Crystal record: CuGa2SiN4 (P-6m2)

The formula and the starting structure were drawn at random, so another structure may well be more stable.

The geometry is from PBEsol (VASP, 520 eV cutoff) under symmetry constraints. Values from the machine-learned potential PET-OMAD-S follow a separate relaxation.

Computing times, on virtual CPUs of a shared server
Method | k-points | One run
PBEsol (VASP) | 13×13×4 | 3 min on 1 CPU
PET-OMAD-S | n/a | under 1 s on 1 CPU
One run is the wall time to compute the 8-atom cell from scratch, at fixed geometry with those k-points, plus any analysis of its bands, orbitals and charges, which differs between methods.

The density of states is a broadened average over interpolated bands, and can be 20% or more from the value at the Fermi level itself.

Formation energy (eV/atom): PBEsol gives −0.292, PET-OMAD-S gives −0.292
Volume per atom (Å³): PBEsol gives 10.29, PET-OMAD-S gives 10.31
Bulk modulus (GPa): PET-OMAD-S gives 208
Density of states at E_F (states/eV per atom): PBEsol gives 0.17

It has no band gap in PBEsol, and the states at the Fermi level are mainly N p and Cu d.

At 0 K, PET-OMAD-S finds no imaginary vibration in a supercell of 32 atoms.

The crystal is hexagonal (P-6m2). Its primitive cell in POSCAR format:
CuGa2SiN4
1.0
3.1904 0 0
-1.5952 2.763 0
0 0 9.3397
N Si Cu Ga
4 1 1 2
Direct
0 0 0
0.6667 0.3333 0.2094
0.3333 0.6667 0.5
0.6667 0.3333 0.7906
0.6667 0.3333 0
0.6667 0.3333 0.5
0.3333 0.6667 0.2741
0.3333 0.6667 0.7259